Relaxed structures: Fm-3m MgO(100) on Pm-3m CsPbCl3(100)

4 cells of MgO(100) on 1 of CsPbCl3(100), with [01-1] along [010]; the film is strained by −5.0% and −5.0% in the plane and +3.1% along its normal. The learned potential PET-MAD placed the film on the substrate, for up to three pairs of terminations. DFT then relaxed up to 6 Å on each side of the interface, with the rest of the substrate held and the rest of the film rigid, and the same atoms of each slab alone.

The interface (12 Cl, 4 Cs, 36 Mg, 36 O and 4 Pb atoms), relaxed in r2SCAN+rVV10:
92
Lattice="5.6251 0 0 0 5.6251 0 0 0 53.76" pbc="T T F"
Cl 2.775 2.801 6.999
Cs 5.617 5.624 7.543
Pb 2.801 2.815 9.769
Cl 2.793 0.001 9.903
Cl 5.617 2.798 9.908
Cs 0 0 12.695
Cl 2.813 2.813 12.695
Cl 2.813 0 15.507
Cl 0 2.813 15.507
Pb 2.813 2.813 15.507
Cs 0 0 18.32
Cl 2.813 2.813 18.32
Cl 2.813 0 21.132
Cl 0 2.813 21.132
Pb 2.813 2.813 21.132
Cs 5.617 0.003 23.973
Cl 2.8 2.793 23.991
Cl 5.611 2.802 26.377
Cl 2.796 5.611 26.377
Pb 2.802 2.799 26.695
Mg 5.601 2.799 29.326
Mg 2.788 5.611 29.327
O 1.391 1.401 29.419
O 4.186 1.401 29.417
O 1.391 4.197 29.42
O 4.186 4.196 29.417
Mg 5.601 5.611 29.454
Mg 2.788 2.799 29.642
Mg 1.375 1.385 31.629
Mg 4.202 1.385 31.629
O 5.601 2.799 31.634
Mg 1.375 4.213 31.628
Mg 4.202 4.212 31.63
O 2.788 5.611 31.633
O 5.601 5.611 31.614
O 2.788 2.799 31.655
O 1.381 1.391 33.804
O 4.196 1.391 33.804
Mg 2.788 2.799 33.808
Mg 5.601 2.799 33.8
O 1.381 4.206 33.804
O 4.196 4.206 33.804
Mg 2.788 5.611 33.8
Mg 5.601 5.611 33.814
Mg 1.382 1.392 35.974
Mg 4.194 1.392 35.974
O 2.788 2.799 35.974
O 5.601 2.799 35.974
Mg 1.382 4.205 35.974
Mg 4.194 4.205 35.974
O 2.788 5.611 35.974
O 5.601 5.611 35.974
O 1.382 1.392 38.133
O 4.194 1.392 38.133
Mg 2.788 2.799 38.133
Mg 5.601 2.799 38.133
O 1.382 4.205 38.133
O 4.194 4.205 38.133
Mg 2.788 5.611 38.133
Mg 5.601 5.611 38.133
Mg 1.382 1.392 40.291
Mg 4.194 1.392 40.291
O 2.788 2.799 40.291
O 5.601 2.799 40.291
Mg 1.382 4.205 40.291
Mg 4.194 4.205 40.291
O 2.788 5.611 40.291
O 5.601 5.611 40.291
O 1.381 1.392 42.431
O 4.193 1.392 42.431
O 1.381 4.205 42.431
O 4.193 4.205 42.431
Mg 2.787 2.799 42.453
Mg 5.599 2.799 42.453
Mg 2.787 5.611 42.453
Mg 5.599 5.611 42.453
Mg 1.379 1.392 44.606
Mg 4.192 1.392 44.606
O 2.786 2.798 44.586
O 5.598 2.798 44.586
Mg 1.379 4.205 44.606
Mg 4.192 4.205 44.606
O 2.786 5.611 44.586
O 5.598 5.611 44.586
O 1.379 1.392 46.766
O 4.192 1.392 46.766
Mg 2.785 2.799 46.76
Mg 5.598 2.799 46.76
O 1.379 4.205 46.766
O 4.192 4.205 46.766
Mg 2.785 5.611 46.76
Mg 5.598 5.611 46.76

The strained slab of Fm-3m MgO(100) alone (36 Mg and 36 O atoms), relaxed in r2SCAN+rVV10:
72
Lattice="5.6251 0 0 0 5.6251 0 0 0 30.72" pbc="T T F"
O 1.382 1.393 6.67
O 4.194 1.393 6.67
Mg 2.788 2.799 6.705
Mg 5.601 2.799 6.705
O 1.382 4.205 6.67
O 4.194 4.205 6.67
Mg 2.788 5.612 6.705
Mg 5.601 5.612 6.705
Mg 1.382 1.393 8.859
Mg 4.194 1.393 8.859
O 2.788 2.799 8.864
O 5.601 2.799 8.864
Mg 1.382 4.205 8.859
Mg 4.194 4.205 8.859
O 2.788 5.612 8.864
O 5.601 5.612 8.864
O 1.382 1.393 11.033
O 4.194 1.393 11.033
Mg 2.788 2.799 11.032
Mg 5.601 2.799 11.032
O 1.382 4.205 11.033
O 4.194 4.205 11.033
Mg 2.788 5.612 11.032
Mg 5.601 5.612 11.032
Mg 1.382 1.393 13.202
Mg 4.195 1.393 13.202
O 2.788 2.799 13.202
O 5.601 2.799 13.202
Mg 1.382 4.205 13.202
Mg 4.195 4.205 13.202
O 2.788 5.612 13.202
O 5.601 5.612 13.202
O 1.382 1.393 15.36
O 4.195 1.393 15.36
Mg 2.788 2.799 15.36
Mg 5.601 2.799 15.36
O 1.382 4.205 15.36
O 4.195 4.205 15.36
Mg 2.788 5.612 15.36
Mg 5.601 5.612 15.36
Mg 1.382 1.393 17.518
Mg 4.195 1.393 17.518
O 2.788 2.799 17.518
O 5.601 2.799 17.518
Mg 1.382 4.205 17.518
Mg 4.195 4.205 17.518
O 2.788 5.612 17.518
O 5.601 5.612 17.518
O 1.381 1.393 19.659
O 4.193 1.393 19.659
Mg 2.787 2.799 19.681
Mg 5.6 2.799 19.681
O 1.381 4.205 19.659
O 4.193 4.205 19.659
Mg 2.787 5.611 19.681
Mg 5.6 5.611 19.681
Mg 1.38 1.392 21.833
Mg 4.192 1.392 21.833
O 2.786 2.799 21.814
O 5.598 2.799 21.814
Mg 1.38 4.205 21.833
Mg 4.192 4.205 21.833
O 2.786 5.611 21.814
O 5.598 5.611 21.814
O 1.38 1.392 23.993
O 4.192 1.392 23.993
Mg 2.786 2.799 23.987
Mg 5.598 2.799 23.987
O 1.38 4.205 23.993
O 4.192 4.205 23.993
Mg 2.786 5.611 23.987
Mg 5.598 5.611 23.987

The interface (12 Cl, 4 Cs, 36 Mg, 36 O and 4 Pb atoms), relaxed in r2SCAN+rVV10:
92
Lattice="5.6251 0 0 0 5.6251 0 0 0 53.76" pbc="T T F"
Pb 2.801 2.806 6.987
Cl 5.622 2.8 7.381
Cl 2.805 5.62 7.381
Cl 2.81 2.803 9.662
Cs 5.623 5.618 9.709
Cl 2.813 0 12.533
Cl 0 2.813 12.533
Pb 2.813 2.813 12.533
Cs 0 0 15.346
Cl 2.813 2.813 15.346
Cl 2.813 0 18.158
Cl 0 2.813 18.158
Pb 2.813 2.813 18.158
Cs 0 0 20.971
Cl 2.813 2.813 20.971
Cl 2.809 0.039 23.729
Cl 5.623 2.89 23.735
Pb 2.809 2.849 23.829
Cs 0.01 0.111 26.15
Cl 2.787 2.741 26.605
Mg 2.8 2.681 29.319
O 1.385 1.265 29.456
O 4.215 1.266 29.456
Mg 5.613 2.681 29.53
O 1.387 4.093 29.478
O 4.213 4.093 29.477
Mg 2.8 5.491 29.528
Mg 5.612 5.49 29.608
Mg 1.404 1.284 31.67
Mg 4.196 1.284 31.67
O 2.8 2.678 31.686
O 5.613 2.678 31.666
Mg 1.405 4.076 31.666
Mg 4.196 4.076 31.667
O 2.8 5.494 31.666
O 5.613 5.493 31.68
O 1.393 1.273 33.842
O 4.207 1.273 33.842
Mg 2.8 2.68 33.843
Mg 5.613 2.68 33.844
O 1.393 4.087 33.842
O 4.207 4.087 33.842
Mg 2.8 5.492 33.844
Mg 5.613 5.492 33.84
Mg 1.394 1.274 36.011
Mg 4.207 1.274 36.011
O 2.8 2.68 36.011
O 5.613 2.68 36.011
Mg 1.394 4.086 36.011
Mg 4.207 4.086 36.011
O 2.8 5.492 36.011
O 5.613 5.492 36.011
O 1.394 1.274 38.169
O 4.207 1.274 38.169
Mg 2.8 2.68 38.169
Mg 5.613 2.68 38.169
O 1.394 4.086 38.169
O 4.207 4.086 38.169
Mg 2.8 5.492 38.169
Mg 5.613 5.492 38.169
Mg 1.394 1.274 40.327
Mg 4.207 1.274 40.327
O 2.8 2.68 40.327
O 5.613 2.68 40.327
Mg 1.394 4.086 40.327
Mg 4.207 4.086 40.327
O 2.8 5.492 40.327
O 5.613 5.492 40.327
O 1.393 1.274 42.467
O 4.205 1.274 42.467
Mg 2.799 2.68 42.489
Mg 5.612 2.68 42.489
O 1.393 4.086 42.467
O 4.205 4.086 42.467
Mg 2.799 5.492 42.489
Mg 5.612 5.492 42.489
Mg 1.392 1.273 44.642
Mg 4.204 1.273 44.642
O 2.798 2.679 44.622
O 5.61 2.679 44.622
Mg 1.392 4.086 44.642
Mg 4.204 4.086 44.642
O 2.798 5.492 44.622
O 5.61 5.492 44.622
O 1.391 1.273 46.802
O 4.204 1.273 46.802
Mg 2.798 2.68 46.796
Mg 5.61 2.68 46.796
O 1.391 4.086 46.802
O 4.204 4.086 46.802
Mg 2.798 5.492 46.796
Mg 5.61 5.492 46.796
